Relaxed structures from a DFT study of a free-standing 0.75 nm diameter [2-1-10] nanowire of TaN (P-6m2); 12 atoms per repeat

They can include metastable forms, forms that only their symmetry keeps from distorting, and reference structures, such as a clean host or a free molecule. Many lattices were held, and may come from another functional.

A wire (6 N and 6 Ta atoms), relaxed in PBEsol:
12
Lattice="2.9372 0 0 0 17.5 0 0 -8.75 15.1554" pbc="T F F"
N 0 4.637 4.752
Ta 1.469 3.195 5.227
Ta 1.469 6.031 5.289
N 1.469 2.04 6.732
N 1.469 7.185 6.798
N 1.469 4.597 6.967
Ta 0 3.096 7.781
Ta 0 6.099 7.814
N 0 4.608 9.377
N 0 1.973 9.697
Ta 1.469 3.129 10.203
Ta 1.469 5.909 10.296

A wire (6 N and 6 Ta atoms), relaxed in r2SCAN:
12
Lattice="2.9372 0 0 0 17.5 0 0 -8.75 15.1554" pbc="T F F"
N 0 4.634 4.737
Ta 1.469 3.18 5.195
Ta 1.469 6.044 5.272
N 1.469 2.041 6.71
N 1.468 7.185 6.782
N 1.469 4.593 6.977
Ta 0 3.086 7.783
Ta 0 6.113 7.83
N 0 4.611 9.388
N 0 1.967 9.719
Ta 1.469 3.119 10.213
Ta 1.469 5.926 10.326

A wire (6 N and 6 Ta atoms, net moment 1.9 μB), relaxed in r2SCAN:
12
Lattice="2.9372 0 0 0 17.5 0 0 -8.75 15.1554" pbc="T F F"
N 0 4.686 4.72
Ta 1.469 3.215 5.241
Ta 1.468 6.075 5.214
N 1.469 2.029 6.72
N 1.468 7.173 6.761
N 1.469 4.578 6.989
Ta 0 3.078 7.794
Ta 0 6.102 7.803
N 0 4.608 9.405
N 0 1.945 9.758
Ta 1.469 3.082 10.232
Ta 1.469 5.93 10.295
